Relaxed surfaces of InHfCr2K2S8 (C2/m)

Miller indices refer to the conventional cell with roughly a = 12.5 Å, b = 7.2 Å, c = 8.7 Å, beta = 118.7°. A slab's termination, or an adsorbate's site, needn't be the most stable one. Unless it was free, the lattice is the bulk crystal's, which may come from another functional.

A (001) slab with H added as an adsorbate (4 Cr, 1 H, 2 Hf, 2 In, 4 K and 16 S atoms, net moment 11.1 μB), relaxed in r2SCAN with the first 14 atoms held:
29
Lattice="7.15 0 0 -3.4764 6.248 0 0 0 30.8597" pbc="T T F"
K -0.026 4.219 6.83
S 0.066 1.99 8.871
S 1.967 5.222 8.871
S 3.497 2.148 8.958
S -1.831 5.28 8.99
Cr 1.77 1.06 10.32
Hf 5.35 1.058 10.319
Cr 3.608 4.186 10.32
In 0.032 4.185 10.351
S 1.893 3.091 11.666
S -3.425 6.218 11.673
S 3.482 0.123 11.774
S 5.26 3.145 11.774
K 0.036 4.183 14.123
K 3.527 2.121 14.225
S 6.884 0.12 16.544
S -1.727 3.191 16.598
S 0.018 6.163 16.605
S 1.64 3.209 16.669
Hf -2.022 5.358 17.907
Cr -0.08 2.067 17.979
In 3.506 2.116 17.974
Cr 1.802 5.266 17.984
S 0.017 4.159 19.221
S 5.361 1.022 19.35
S 1.567 1.068 19.468
S 3.475 4.316 19.473
H 0.112 4.09 20.562
K 3.553 2.081 21.453

A (001) slab with H added as an adsorbate (4 Cr, 1 H, 2 Hf, 2 In, 4 K and 16 S atoms, net moment 11.1 μB), relaxed in r2SCAN with the first 14 atoms held:
29
Lattice="7.15 0 0 -3.4764 6.248 0 0 0 30.8597" pbc="T T F"
K -0.026 4.219 6.83
S 0.066 1.99 8.871
S 1.967 5.222 8.871
S 3.497 2.148 8.958
S -1.831 5.28 8.99
Cr 1.77 1.06 10.32
Hf 5.35 1.058 10.319
Cr 3.608 4.186 10.32
In 0.032 4.185 10.351
S 1.893 3.091 11.666
S -3.425 6.218 11.673
S 3.482 0.123 11.774
S 5.26 3.145 11.774
K 0.036 4.183 14.123
K 3.475 2.161 14.198
S -1.763 3.191 16.55
S 0.027 6.237 16.55
S 6.916 0.137 16.764
S 1.623 3.249 16.825
Hf -1.773 5.246 17.903
In 3.503 2.144 17.96
Cr -0.149 2.176 18.11
Cr 1.7 5.32 18.11
S 5.231 1.128 19.419
S -0.074 4.247 19.453
S 1.421 1.068 19.591
S 3.431 4.487 19.591
H -2.901 5.909 19.819
K 3.433 2.185 21.572

A (001) slab with OH added as an adsorbate (4 Cr, 1 H, 2 Hf, 2 In, 4 K, 1 O and 16 S atoms, net moment 11.1 μB), relaxed in r2SCAN with the first 14 atoms held:
30
Lattice="7.15 0 0 -3.4764 6.248 0 0 0 30.8597" pbc="T T F"
K -0.026 4.219 6.83
S 0.066 1.99 8.871
S 1.967 5.222 8.871
S 3.497 2.148 8.958
S -1.831 5.28 8.99
Cr 1.77 1.06 10.32
Hf 5.35 1.058 10.319
Cr 3.608 4.186 10.32
In 0.032 4.185 10.351
S 1.893 3.091 11.666
S -3.425 6.218 11.673
S 3.482 0.123 11.774
S 5.26 3.145 11.774
K 0.036 4.183 14.123
K 3.569 2.081 14.207
S -1.646 3.023 16.619
S 1.672 3.132 16.598
S 0.209 6.16 16.73
S 3.638 6.167 16.688
Cr 0.065 2.006 17.984
In 3.462 2.138 17.967
Cr 1.894 5.047 18.043
Hf -1.697 5.101 18.073
S 5.51 0.863 19.258
S 0.151 3.999 19.414
S 1.663 0.96 19.536
S 3.59 4.155 19.541
H -0.181 0.838 20.817
O 5.984 0.825 20.883
K 3.692 1.927 21.563

A (001) slab (4 Cr, 2 Hf, 2 In, 4 K and 16 S atoms, net moment 10.2 μB), relaxed in r2SCAN with the first 14 atoms held:
28
Lattice="7.15 0 0 -3.4764 6.248 0 0 0 30.8597" pbc="T T F"
K -0.026 4.219 6.83
S 0.066 1.99 8.871
S 1.967 5.222 8.871
S 3.497 2.148 8.958
S -1.831 5.28 8.99
Cr 1.77 1.06 10.32
Hf 5.35 1.058 10.319
Cr 3.608 4.186 10.32
In 0.032 4.185 10.351
S 1.893 3.091 11.666
S -3.425 6.218 11.673
S 3.482 0.123 11.774
S 5.26 3.145 11.774
K 0.036 4.183 14.123
K 3.515 2.134 14.237
S -1.71 3.182 16.59
S 0.07 6.199 16.592
S 6.976 0.108 16.695
S 1.657 3.235 16.701
Cr -0.058 2.141 18.048
In 3.522 2.137 18.006
Hf -1.799 5.268 18.045
Cr 1.781 5.261 18.05
S 5.379 1.046 19.377
S 0.052 4.177 19.412
S 1.583 1.103 19.495
S 3.486 4.335 19.496
K 3.573 2.11 21.532
